Relaxed crystal structures

Y2FeAl8 (P4/mmm), relaxed in r2SCAN:
{"group": "P4/mmm", "cell": {"a": 4.221, "c": 11.155}, "sites": [["Y", "2g", 0, 0, 0.3077], ["Fe", "1a", 0, 0, 0], ["Al", "2e", 0, 0.5, 0.5], ["Al", "2h", 0.5, 0.5, 0.308], ["Al", "4i", 0, 0.5, 0.1165]]}

Fe2Co2Al7 (I4/mmm), relaxed in r2SCAN:
{"group": "I4/mmm", "cell": {"a": 2.959, "c": 31.005}, "sites": [["Fe", "4e", 0, 0, 0.1815], ["Co", "4e", 0, 0, 0.4538], ["Al", "2a", 0, 0, 0], ["Al", "4e", 0, 0, 0.0857], ["Al", "4e", 0, 0, 0.3602], ["Al", "4e", 0, 0, 0.2768]]}

TiFe2Al5 (I4/mmm), relaxed in r2SCAN:
{"group": "I4/mmm", "cell": {"a": 3.843, "c": 15.294}, "sites": [["Ti", "2a", 0, 0, 0], ["Fe", "4e", 0, 0, 0.2471], ["Al", "2b", 0, 0, 0.5], ["Al", "8g", 0, 0.5, 0.1352]]}

TiFe2Al5 (I4/mmm), no spin, relaxed in r2SCAN:
{"group": "I4/mmm", "cell": {"a": 3.982, "c": 13.851}, "sites": [["Ti", "2a", 0, 0, 0], ["Fe", "4e", 0, 0, 0.2405], ["Al", "2b", 0, 0, 0.5], ["Al", "8g", 0, 0.5, 0.1493]]}

HfFeAl5 (P4/mmm), relaxed in r2SCAN:
{"group": "P4/mmm", "cell": {"a": 4.095, "c": 6.676}, "sites": [["Hf", "1a", 0, 0, 0], ["Fe", "1b", 0, 0, 0.5], ["Al", "1c", 0.5, 0.5, 0], ["Al", "4i", 0, 0.5, 0.3055]]}

FeAlSi (I4mm), relaxed in r2SCAN:
{"group": "I4mm", "cell": {"a": 3.051, "c": 7.784}, "sites": [["Fe", "2a", 0, 0, 0], ["Al", "2a", 0, 0, 0.3273], ["Si", "2a", 0, 0, 0.6426]]}
